Relaxed structures from a DFT study of a Si dangling bond (backed by two Si and one Ge, a model of the Pb1 centre) near the interface of SiO2 on Si0.5Ge0.5(001) strained to Si

They can include metastable forms and reference structures, such as a clean host or a free molecule. Learned potentials proposed many of the starting structures, and made any amorphous part.

A reaction's end (Ge44H7O69Si89, charge +1), relaxed in HSE06:
209
Lattice="10.8886 0 0 0 10.8886 0 0.5626 0.159 30.5215" pbc="T T T"
O 2.868 8.139 0.123
O 8.368 2.657 0.24
Si 4.401 4.135 0.597
Si 1.698 7.064 0.562
Si 3.935 9.302 0.605
Si 1.323 1.206 0.671
Si 7.279 1.525 0.737
Si 7.508 7.334 0.741
Si 9.143 9.092 0.718
Si 9.44 3.768 0.815
Si 2.809 5.383 1.843
Ge 0.138 8.212 1.933
Ge 5.624 8.212 1.915
Ge 5.711 2.778 2.019
Si 8.308 5.479 1.975
Si 2.803 10.849 1.981
Ge 0.111 2.613 2.134
Si 8.277 10.805 2.088
Ge 4.208 1.37 3.327
Ge 4.205 6.753 3.278
Si 1.535 4.067 3.357
Si 7.012 4.144 3.44
Ge 9.709 6.778 3.398
Si 1.485 9.531 3.404
Ge 9.62 1.253 3.523
Si 6.878 9.539 3.453
Si 2.874 8.161 4.711
Si 2.884 2.752 4.754
Si 8.317 2.753 4.815
Ge 0.168 5.378 4.812
Ge 5.551 5.42 4.799
Si 8.303 8.18 4.759
Ge 5.525 10.883 4.835
Ge 0.14 10.793 4.895
Ge 1.544 1.369 6.187
Ge 6.96 1.38 6.205
Si 4.187 4.072 6.2
Si 9.652 4.058 6.219
Ge 1.566 6.798 6.175
Ge 6.97 6.811 6.186
Si 4.147 9.499 6.184
Si 9.603 9.472 6.236
Ge 0.149 2.733 7.619
Ge 5.583 2.762 7.613
Si 2.864 5.408 7.604
Si 8.29 5.396 7.586
Ge 0.145 8.155 7.596
Ge 5.571 8.203 7.593
Si 2.834 10.841 7.591
Si 8.281 10.852 7.603
Ge 4.18 1.349 8.972
Ge 9.623 1.343 9.018
Si 1.537 4.069 9.007
Si 6.97 4.085 9.025
Ge 4.195 6.802 9.017
Ge 9.642 6.761 8.99
Si 1.502 9.515 9.003
Si 6.943 9.539 9.011
Si 2.875 2.736 10.394
Si 8.294 2.743 10.429
Ge 5.581 5.409 10.435
Ge 11.029 5.375 10.405
Si 2.847 8.204 10.408
Si 8.292 8.166 10.352
Ge 11.013 10.836 10.423
Ge 5.549 10.882 10.406
Ge 1.564 1.335 11.8
Ge 6.901 1.399 11.84
Si 4.178 4.065 11.827
Si 9.655 4.059 11.826
Ge 1.527 6.777 11.8
Ge 6.999 6.805 11.814
Si 9.585 9.492 11.772
Si 4.161 9.566 11.808
Ge 5.578 8.235 13.14
Si 8.204 10.8 13.145
Ge 11.071 2.718 13.196
Si 2.881 5.419 13.23
Si 8.334 5.399 13.22
Ge 10.955 8.133 13.153
Ge 5.517 2.783 13.316
Si 2.863 10.875 13.283
Ge 9.656 1.223 14.464
Si 1.467 9.431 14.52
Si 1.573 4.03 14.634
Si 6.973 4.153 14.649
Ge 4.267 6.845 14.578
Si 6.9 9.519 14.623
Ge 9.61 6.8 14.671
Ge 4.154 1.384 14.794
Si 10.95 10.683 15.848
Si 8.27 2.628 15.867
Si 2.824 8.165 15.934
Ge 11.119 5.481 16.043
Si 8.234 8.204 16.03
Ge 5.818 5.707 16.062
Ge 5.606 10.861 16.126
Si 3.011 2.982 16.208
O 1.085 0.806 16.635
Si 10.143 3.524 16.785
Si 4.271 4.574 17.317
Si 4.005 9.575 17.347
Si 9.434 9.691 17.303
Si 7.315 1.095 17.382
Si 1.897 6.576 17.381
Si 0.788 1.985 17.695
O 2.248 2.678 17.688
Ge 6.966 7.127 17.749
O 8.433 10.885 17.846
O 3.105 5.602 17.876
H 3.094 10.522 18.046
O 5.115 3.959 18.561
O 10.007 8.882 18.605
O 6.836 1.95 18.672
O 1.149 7.177 18.682
Si 5.382 8.531 18.87
O 11.078 1.347 19.028
Si 6.41 3.368 19.322
O 7.701 4.373 19.285
O 9.659 6.339 19.403
Si 10.663 7.625 19.396
Si 8.083 5.94 19.598
O 5.984 9.833 19.687
O 4.79 7.52 20.013
Si 10.917 1.279 20.638
O 5.934 3.119 20.824
O 11.049 8.129 20.873
O 9.345 1.24 21.044
O 0.694 10.773 21.136
O 4.693 0.815 21.182
O 0.745 2.604 21.166
O 7.773 6.216 21.171
Si 5.668 10.421 21.174
O 3.334 3.017 21.413
Si 4.606 7.683 21.622
Si 4.775 2.361 21.663
Si 10.937 9.443 21.812
O 7.056 10.909 21.807
O 1.642 4.966 21.903
Si 1.875 3.352 22.039
O 3.089 7.268 21.97
O 4.941 9.227 21.997
O 9.358 9.714 22.047
Si 8.605 0.254 22.11
O 5.602 6.723 22.438
Si 7.072 6.094 22.642
Si 2.373 6.089 22.812
O 6.979 4.552 23.126
O 5.244 2.516 23.2
H 10.173 4.759 23.202
O 0.784 9.181 23.21
H 9.653 4.247 23.348
O 1.688 2.773 23.525
O 8.758 0.896 23.568
O 3.515 5.274 23.608
O 7.818 6.945 23.795
O 1.367 6.729 23.888
Si 6.21 3.481 24.074
H 2.067 3.215 24.29
Si 0.7 8.104 24.412
O 10.069 7.784 24.772
O 7.225 2.545 24.901
Si 8.095 1.187 25.003
O 5.33 4.305 25.148
Si 3.934 5.101 25.148
Si 8.63 7.224 25.171
O 7.172 10.804 25.427
O 1.438 8.694 25.697
O 2.738 4.201 25.779
O 4.073 6.542 25.837
O 9.32 1.435 26.02
O 8.764 5.828 25.993
O 7.95 8.361 26.11
O 5.437 8.814 26.201
Si 6.878 9.54 26.404
H 2.884 10.636 26.414
O 0.779 2.66 26.641
Si 4.551 7.649 26.915
Si 2.174 9.456 26.915
Si 10.173 2.229 27.13
Si 2.05 3.547 27.089
O 9.391 3.617 27.46
Si 9.003 5.196 27.465
O 3.248 8.385 27.532
O 3.161 2.621 27.801
O 5.333 4.154 27.901
O 6.917 10.15 27.911
O 5.42 6.838 28.023
O 1.08 9.935 28.011
O 1.638 4.749 28.072
O 5.41 1.454 28.241
O 10.217 6.033 28.166
O 7.633 5.372 28.297
O 10.365 1.18 28.356
Si 4.603 2.828 28.494
Si 6.052 5.452 28.578
Si 6.172 0.223 28.979
Si 0.602 5.521 29.033
Si 11.027 10.749 29.041
O 9.919 9.738 29.667
O 1.432 6.7 29.762
H 7.773 7.254 29.835
O 5.105 10.216 29.808
O 7.26 0.898 29.956
O 4.429 3.143 30.074
O 10.908 4.474 30.104
H 2.488 2.253 30.205
O 5.79 5.371 30.183
O 0.973 0.305 30.347
